Relaxed structures from a DFT study of RhCp(CO)2 adsorbed on Rh(111) precovered with 1.9 (Cp) per nm²

They can include metastable forms and reference structures, such as a clean host or a free molecule. Learned potentials proposed many of the starting structures, and made any amorphous part.

A slab (C22H20O2Rh101), relaxed in rev-vdW-DF2 with the first 50 atoms held:
145
Lattice="13.4753 0 0 -6.7377 11.67 0 0 0 25" pbc="T T F"
Rh 0 1.556 6
Rh 2.695 1.556 6
Rh 5.39 1.556 6
Rh 8.085 1.556 6
Rh 10.78 1.556 6
Rh -1.347 3.89 6
Rh 1.348 3.89 6
Rh 4.043 3.89 6
Rh 6.738 3.89 6
Rh 9.433 3.89 6
Rh -2.695 6.224 6
Rh 0 6.224 6
Rh 2.695 6.224 6
Rh 5.39 6.224 6
Rh 8.085 6.224 6
Rh -4.043 8.558 6
Rh -1.347 8.558 6
Rh 1.348 8.558 6
Rh 4.043 8.558 6
Rh 6.738 8.558 6
Rh -5.39 10.892 6
Rh -2.695 10.892 6
Rh 0 10.892 6
Rh 2.695 10.892 6
Rh 5.39 10.892 6
Rh 1.348 0.778 8.2
Rh 4.043 0.778 8.2
Rh 6.738 0.778 8.2
Rh 9.433 0.778 8.2
Rh 12.128 0.778 8.2
Rh 0 3.112 8.2
Rh 2.695 3.112 8.2
Rh 5.39 3.112 8.2
Rh 8.085 3.112 8.2
Rh 10.78 3.112 8.2
Rh -1.347 5.446 8.2
Rh 1.348 5.446 8.2
Rh 4.043 5.446 8.2
Rh 6.738 5.446 8.2
Rh 9.433 5.446 8.2
Rh -2.695 7.78 8.2
Rh 0 7.78 8.2
Rh 2.695 7.78 8.2
Rh 5.39 7.78 8.2
Rh 8.085 7.78 8.2
Rh -4.043 10.114 8.2
Rh -1.347 10.114 8.2
Rh 1.348 10.114 8.2
Rh 4.043 10.114 8.2
Rh 6.738 10.114 8.2
Rh 2.698 4.666 10.337
Rh 10.783 -0.001 10.371
Rh 1.356 2.323 10.366
Rh 4.036 2.325 10.371
Rh 6.744 2.333 10.364
Rh 9.441 2.336 10.364
Rh 12.114 2.324 10.4
Rh -2.695 4.68 10.363
Rh -0.002 4.674 10.373
Rh 5.397 4.678 10.37
Rh 8.095 4.688 10.374
Rh -4.041 7.005 10.392
Rh -1.346 7.001 10.375
Rh 1.338 7.002 10.372
Rh 4.056 6.998 10.367
Rh 6.745 7.002 10.375
Rh -5.385 9.337 10.393
Rh -2.691 9.331 10.395
Rh -0.018 9.329 10.374
Rh 2.691 9.348 10.394
Rh 5.401 9.334 10.357
Rh -6.724 11.657 10.367
Rh -4.039 11.665 10.378
Rh -1.352 11.657 10.364
Rh 1.351 11.664 10.364
Rh 0.005 1.568 12.501
Rh 5.423 1.573 12.499
Rh 8.073 1.565 12.524
Rh -1.334 3.879 12.509
Rh 1.373 3.899 12.504
Rh 4.032 3.895 12.513
Rh 6.745 3.857 12.497
Rh 9.443 3.894 12.522
Rh 2.701 6.196 12.504
Rh 4.03 8.538 12.499
Rh -4.04 8.557 12.494
Rh 1.361 8.555 12.507
Rh -0.001 10.897 12.527
Rh 5.407 10.881 12.503
Rh -2.687 6.204 12.607
Rh 6.716 8.559 12.596
Rh -2.675 10.912 12.61
Rh 2.714 1.588 12.695
Rh 10.811 1.585 12.74
Rh 0.029 6.199 12.686
Rh 5.366 6.2 12.691
Rh 8.085 6.214 12.705
Rh -1.336 8.563 12.715
Rh 2.705 10.842 12.719
Rh -5.393 10.894 12.697
C 11.123 1.56 14.638
C -2.147 6.456 14.643
C 6.652 7.994 14.637
C 3.159 10.596 14.58
C -3.186 11.249 14.643
C 1.217 0.044 14.724
C 3.351 1.045 14.703
C 1.942 1.329 14.724
C 5.953 5.727 14.728
C 7.43 5.749 14.731
C -0.788 5.874 14.692
C 0.18 6.937 14.723
C 5.488 7.086 14.694
C 7.846 7.125 14.697
C -1.96 7.923 14.709
C -0.553 8.22 14.733
C -4.544 10.66 14.696
Rh 9.197 0.833 14.844
H 4.115 1.725 15.084
H 1.494 2.245 15.11
H -0.602 4.861 15.056
H 5.376 4.891 15.127
H 8.03 4.939 15.146
H 1.195 6.843 15.111
H 4.516 7.42 15.059
H 8.802 7.469 15.091
H -2.72 8.588 15.119
H -0.115 9.134 15.14
H -4.727 9.664 15.098
H -6.529 11.621 15.13
H 6.889 2.845 15.173
H -2.95 5.976 15.215
H 6.613 8.936 15.197
H -2.381 10.794 15.233
O 3.574 9.802 15.367
H 6.269 0.248 15.491
O 11.923 1.833 15.477
C 7.463 2.125 15.753
C 7.132 0.75 15.922
C 8.696 2.363 16.438
H 9.228 3.31 16.494
C 8.144 0.149 16.743
H 1.447 10.774 17.043
C 9.1 1.144 17.082
H 9.992 1.005 17.685

A slab (C22H20O2Rh101), relaxed in rev-vdW-DF2 with the first 50 atoms held:
145
Lattice="13.4753 0 0 -6.7377 11.67 0 0 0 25" pbc="T T F"
Rh 0 1.556 6
Rh 2.695 1.556 6
Rh 5.39 1.556 6
Rh 8.085 1.556 6
Rh 10.78 1.556 6
Rh -1.347 3.89 6
Rh 1.348 3.89 6
Rh 4.043 3.89 6
Rh 6.738 3.89 6
Rh 9.433 3.89 6
Rh -2.695 6.224 6
Rh 0 6.224 6
Rh 2.695 6.224 6
Rh 5.39 6.224 6
Rh 8.085 6.224 6
Rh -4.043 8.558 6
Rh -1.347 8.558 6
Rh 1.348 8.558 6
Rh 4.043 8.558 6
Rh 6.738 8.558 6
Rh -5.39 10.892 6
Rh -2.695 10.892 6
Rh 0 10.892 6
Rh 2.695 10.892 6
Rh 5.39 10.892 6
Rh 1.348 0.778 8.2
Rh 4.043 0.778 8.2
Rh 6.738 0.778 8.2
Rh 9.433 0.778 8.2
Rh 12.128 0.778 8.2
Rh 0 3.112 8.2
Rh 2.695 3.112 8.2
Rh 5.39 3.112 8.2
Rh 8.085 3.112 8.2
Rh 10.78 3.112 8.2
Rh -1.347 5.446 8.2
Rh 1.348 5.446 8.2
Rh 4.043 5.446 8.2
Rh 6.738 5.446 8.2
Rh 9.433 5.446 8.2
Rh -2.695 7.78 8.2
Rh 0 7.78 8.2
Rh 2.695 7.78 8.2
Rh 5.39 7.78 8.2
Rh 8.085 7.78 8.2
Rh -4.043 10.114 8.2
Rh -1.347 10.114 8.2
Rh 1.348 10.114 8.2
Rh 4.043 10.114 8.2
Rh 6.738 10.114 8.2
Rh -0.001 0.001 10.34
Rh -1.34 11.669 10.346
Rh 2.699 0.011 10.374
Rh 10.78 -0.001 10.369
Rh 1.356 2.337 10.37
Rh 4.037 2.34 10.378
Rh 6.746 2.339 10.357
Rh 9.442 2.336 10.364
Rh 12.113 2.334 10.394
Rh -2.689 4.679 10.366
Rh 0.005 4.671 10.39
Rh 2.701 4.658 10.368
Rh 5.377 4.677 10.413
Rh 8.087 4.678 10.366
Rh -1.342 6.996 10.374
Rh 1.343 6.99 10.38
Rh 4.05 6.992 10.366
Rh 6.738 6.997 10.377
Rh 9.435 6.994 10.38
Rh -2.686 9.321 10.372
Rh -0.009 9.325 10.368
Rh 2.696 9.348 10.4
Rh 5.403 9.327 10.364
Rh 8.087 9.326 10.369
Rh 1.357 11.666 10.361
Rh 0.005 1.532 12.507
Rh 5.431 1.533 12.501
Rh 8.08 1.563 12.52
Rh -1.343 3.878 12.509
Rh 6.758 3.858 12.496
Rh 9.44 3.9 12.53
Rh 2.701 6.229 12.501
Rh 4.041 8.55 12.502
Rh -4.033 8.59 12.496
Rh 1.36 8.555 12.506
Rh -5.387 10.896 12.509
Rh -2.68 10.893 12.507
Rh -0.007 10.896 12.52
Rh 5.422 10.89 12.502
Rh 1.356 3.877 12.58
Rh -2.703 6.223 12.601
Rh 8.089 6.206 12.609
Rh 2.7 1.513 12.689
Rh 10.823 1.575 12.731
Rh 4.06 3.873 12.714
Rh 0.01 6.213 12.688
Rh 5.392 6.225 12.709
Rh -1.344 8.581 12.708
Rh 6.765 8.586 12.675
Rh 2.695 10.847 12.726
C 11.22 1.414 14.611
C 1.816 3.566 14.63
C 7.565 6.522 14.643
C -2.232 6.556 14.638
C 2.959 10.574 14.615
C 3.363 1.77 14.726
C 1.966 2.098 14.684
C 4.126 3.036 14.733
C 3.184 4.119 14.706
C -0.9 5.924 14.684
C 6.166 6.038 14.714
C 0.113 6.946 14.725
C 5.277 7.169 14.723
C -1.992 8.016 14.707
C 7.478 7.997 14.679
C -0.573 8.255 14.731
C 6.097 8.394 14.716
Rh 9.241 0.897 14.844
H 1.165 1.448 15.039
H -0.773 4.902 15.045
H 8.296 8.628 15.031
H 3.764 0.841 15.133
H 3.384 5.114 15.106
H 1.114 6.818 15.14
H 4.261 7.172 15.118
H -2.73 8.716 15.101
H -0.101 9.156 15.126
H 5.727 9.339 15.113
H 5.125 3.098 15.162
H 7.47 3.353 15.2
H 1.011 4.038 15.2
H 5.914 5.072 15.151
H 8.335 6.008 15.228
H -3.053 6.108 15.207
H 6.242 0.937 15.395
O 12.075 1.564 15.425
O 3.194 9.742 15.434
C 7.817 2.496 15.774
C 7.175 1.227 15.874
C 9.045 2.423 16.506
H 9.773 3.225 16.607
C 8.003 0.38 16.681
H 1.059 11.013 16.933
C 9.147 1.122 17.095
H 9.962 0.759 17.714

A slab (C22H20O2Rh101), relaxed in rev-vdW-DF2 with the first 50 atoms held:
145
Lattice="13.4753 0 0 -6.7377 11.67 0 0 0 25" pbc="T T F"
Rh 0 1.556 6
Rh 2.695 1.556 6
Rh 5.39 1.556 6
Rh 8.085 1.556 6
Rh 10.78 1.556 6
Rh -1.347 3.89 6
Rh 1.348 3.89 6
Rh 4.043 3.89 6
Rh 6.738 3.89 6
Rh 9.433 3.89 6
Rh -2.695 6.224 6
Rh 0 6.224 6
Rh 2.695 6.224 6
Rh 5.39 6.224 6
Rh 8.085 6.224 6
Rh -4.043 8.558 6
Rh -1.347 8.558 6
Rh 1.348 8.558 6
Rh 4.043 8.558 6
Rh 6.738 8.558 6
Rh -5.39 10.892 6
Rh -2.695 10.892 6
Rh 0 10.892 6
Rh 2.695 10.892 6
Rh 5.39 10.892 6
Rh 1.348 0.778 8.2
Rh 4.043 0.778 8.2
Rh 6.738 0.778 8.2
Rh 9.433 0.778 8.2
Rh 12.128 0.778 8.2
Rh 0 3.112 8.2
Rh 2.695 3.112 8.2
Rh 5.39 3.112 8.2
Rh 8.085 3.112 8.2
Rh 10.78 3.112 8.2
Rh -1.347 5.446 8.2
Rh 1.348 5.446 8.2
Rh 4.043 5.446 8.2
Rh 6.738 5.446 8.2
Rh 9.433 5.446 8.2
Rh -2.695 7.78 8.2
Rh 0 7.78 8.2
Rh 2.695 7.78 8.2
Rh 5.39 7.78 8.2
Rh 8.085 7.78 8.2
Rh -4.043 10.114 8.2
Rh -1.347 10.114 8.2
Rh 1.348 10.114 8.2
Rh 4.043 10.114 8.2
Rh 6.738 10.114 8.2
Rh 0.006 4.666 10.342
Rh -2.7 9.338 10.343
Rh 2.694 0.003 10.37
Rh 8.089 0.003 10.375
Rh 1.355 2.33 10.359
Rh 4.031 2.33 10.399
Rh 6.754 2.334 10.373
Rh 9.424 2.333 10.39
Rh 12.126 2.325 10.358
Rh 2.7 4.684 10.367
Rh 5.397 4.676 10.373
Rh 8.094 4.673 10.371
Rh 10.772 4.67 10.372
Rh -1.355 6.996 10.373
Rh 1.361 7.005 10.368
Rh 4.05 7.001 10.376
Rh 6.743 6.989 10.414
Rh 9.434 6.994 10.376
Rh 0.008 9.345 10.373
Rh 2.704 9.337 10.38
Rh 5.384 9.324 10.367
Rh -5.397 9.351 10.395
Rh -1.336 11.665 10.363
Rh 4.036 11.661 10.365
Rh 6.74 11.662 10.365
Rh -0.016 1.565 12.515
Rh 5.395 1.566 12.501
Rh 10.813 1.567 12.495
Rh -1.313 3.872 12.497
Rh 1.334 3.898 12.518
Rh 4.049 3.886 12.504
Rh 6.737 3.883 12.502
Rh -0.001 6.212 12.506
Rh 1.32 8.541 12.496
Rh -4.021 8.576 12.508
Rh -1.347 8.559 12.507
Rh 6.738 8.575 12.511
Rh -2.679 10.871 12.504
Rh 5.384 10.883 12.532
Rh 9.45 3.895 12.597
Rh 4.049 8.564 12.613
Rh 2.708 10.887 12.598
Rh 2.73 1.59 12.72
Rh 8.098 1.563 12.703
Rh -2.649 6.231 12.688
Rh 2.659 6.22 12.693
Rh 5.389 6.216 12.703
Rh 8.094 6.232 12.695
Rh -0.014 10.874 12.689
Rh -5.385 10.86 12.75
C 3.079 1.574 14.614
C 9.481 4.489 14.64
C 4.025 7.949 14.646
C -5.005 10.668 14.633
C 2.177 11.132 14.634
C 8.749 0.929 14.696
C 7.347 1.248 14.73
C -2.807 5.369 14.693
C 8.311 5.39 14.702
C 3.211 5.716 14.72
C 4.685 5.666 14.72
C -3.235 6.739 14.715
C 8.765 6.752 14.716
C 5.175 7.019 14.708
C 2.816 7.099 14.694
C 0.809 10.57 14.69
C -0.142 11.647 14.725
Rh 1.127 0.952 14.841
H 11.836 2.296 14.984
H 9.538 1.569 15.088
H 6.921 2.164 15.144
H 5.22 4.803 15.121
H 2.606 4.898 15.114
H -1.838 5.025 15.06
H 7.352 5.059 15.1
H 6.134 7.328 15.122
H 1.854 7.461 15.062
H -2.653 7.571 15.112
H 8.216 7.602 15.118
H 0.599 9.568 15.066
H -1.154 11.572 15.124
H 9.472 3.564 15.226
H 4.064 8.876 15.227
H 2.981 10.662 15.211
O 3.911 1.827 15.428
O -4.644 9.887 15.456
C -0.848 1.937 15.641
H 0.477 3.735 15.842
H 5.34 11.457 15.976
C 0.276 2.693 16.087
C 12.761 0.613 16.158
C 1.071 1.849 16.939
C 0.462 0.573 16.987
H 2 2.133 17.428
H -5.901 11.373 17.518

A slab (C22H20O2Rh101), relaxed in rev-vdW-DF2 with the first 50 atoms held:
145
Lattice="13.4753 0 0 -6.7377 11.67 0 0 0 30" pbc="T T F"
Rh 0 1.556 6
Rh 2.695 1.556 6
Rh 5.39 1.556 6
Rh 8.085 1.556 6
Rh 10.78 1.556 6
Rh -1.347 3.89 6
Rh 1.348 3.89 6
Rh 4.043 3.89 6
Rh 6.738 3.89 6
Rh 9.433 3.89 6
Rh -2.695 6.224 6
Rh 0 6.224 6
Rh 2.695 6.224 6
Rh 5.39 6.224 6
Rh 8.085 6.224 6
Rh -4.043 8.558 6
Rh -1.347 8.558 6
Rh 1.348 8.558 6
Rh 4.043 8.558 6
Rh 6.738 8.558 6
Rh -5.39 10.892 6
Rh -2.695 10.892 6
Rh 0 10.892 6
Rh 2.695 10.892 6
Rh 5.39 10.892 6
Rh 1.348 0.778 8.2
Rh 4.043 0.778 8.2
Rh 6.738 0.778 8.2
Rh 9.433 0.778 8.2
Rh 12.128 0.778 8.2
Rh 0 3.112 8.2
Rh 2.695 3.112 8.2
Rh 5.39 3.112 8.2
Rh 8.085 3.112 8.2
Rh 10.78 3.112 8.2
Rh -1.347 5.446 8.2
Rh 1.348 5.446 8.2
Rh 4.043 5.446 8.2
Rh 6.738 5.446 8.2
Rh 9.433 5.446 8.2
Rh -2.695 7.78 8.2
Rh 0 7.78 8.2
Rh 2.695 7.78 8.2
Rh 5.39 7.78 8.2
Rh 8.085 7.78 8.2
Rh -4.043 10.114 8.2
Rh -1.347 10.114 8.2
Rh 1.348 10.114 8.2
Rh 4.043 10.114 8.2
Rh 6.738 10.114 8.2
Rh 5.381 0.002 10.38
Rh 10.778 0 10.374
Rh 1.344 2.326 10.355
Rh 4.044 2.347 10.369
Rh 6.742 2.34 10.381
Rh 9.442 2.326 10.367
Rh 12.114 2.325 10.375
Rh -2.698 4.674 10.355
Rh 0.001 4.667 10.355
Rh 2.711 4.66 10.373
Rh 5.394 4.666 10.374
Rh 8.075 4.659 10.38
Rh -1.348 7.018 10.374
Rh 1.355 7.003 10.356
Rh 4.053 7.004 10.367
Rh 6.733 6.999 10.367
Rh 9.426 7.008 10.369
Rh -5.384 9.332 10.366
Rh -2.695 9.337 10.373
Rh -0.013 9.333 10.368
Rh 2.692 9.349 10.381
Rh 5.391 9.343 10.368
Rh -4.027 11.665 10.377
Rh 1.352 11.661 10.377
Rh 6.735 11.661 10.372
Rh 5.385 1.546 12.506
Rh 0.022 1.579 12.512
Rh 2.678 1.565 12.519
Rh 8.078 1.565 12.503
Rh -1.343 3.906 12.526
Rh 1.335 3.887 12.523
Rh 9.45 3.9 12.517
Rh -2.69 6.194 12.514
Rh 0.008 6.214 12.523
Rh 2.667 6.232 12.51
Rh 8.105 6.235 12.515
Rh 1.344 8.538 12.517
Rh 4.039 8.533 12.512
Rh 6.737 8.56 12.521
Rh -5.408 10.905 12.512
Rh 0.011 10.895 12.503
Rh 5.39 6.244 12.609
Rh -4.06 8.548 12.606
Rh 5.404 10.886 12.604
Rh 10.791 1.575 12.697
Rh 4.022 3.891 12.701
Rh 6.755 3.891 12.699
Rh -1.341 8.54 12.696
Rh -2.703 10.909 12.704
Rh 2.685 10.875 12.704
C 5.399 5.663 14.644
C -3.56 8.835 14.642
C 4.904 11.18 14.642
C 11.459 0.977 14.699
C 10.054 1.277 14.731
C 4.649 3.41 14.733
C 6.127 3.402 14.73
C 4.214 4.78 14.704
C 6.576 4.769 14.702
C -2.2 8.256 14.7
C -1.236 9.321 14.732
C -3.381 10.301 14.703
C -1.974 10.602 14.733
C 3.544 10.6 14.704
C 2.579 11.667 14.734
H 12.236 1.648 15.07
H 9.631 2.197 15.136
H 4.059 2.585 15.135
H 6.708 2.571 15.133
H 3.247 5.124 15.075
H 7.547 5.102 15.073
H -2.008 7.246 15.068
H -0.226 9.226 15.132
H 3.356 9.592 15.078
H -4.159 10.968 15.078
H -1.547 11.52 15.141
H 1.57 11.579 15.142
H 5.404 6.611 15.194
H -4.382 8.361 15.19
H 5.725 10.707 15.193
H 9.563 4.803 17.52
H 7.178 3.531 17.726
C 8.154 3.068 17.841
C 9.427 3.748 17.752
C 10.469 2.794 17.925
H 11.537 2.988 17.881
C 8.411 1.715 18.138
C 9.844 1.553 18.238
H 7.67 0.937 18.3
H 10.358 0.616 18.443
Rh 9.254 2.99 19.879
C 8.987 4.518 20.894
C 9.497 2.021 21.441
O 8.831 5.475 21.523
O 9.656 1.419 22.414
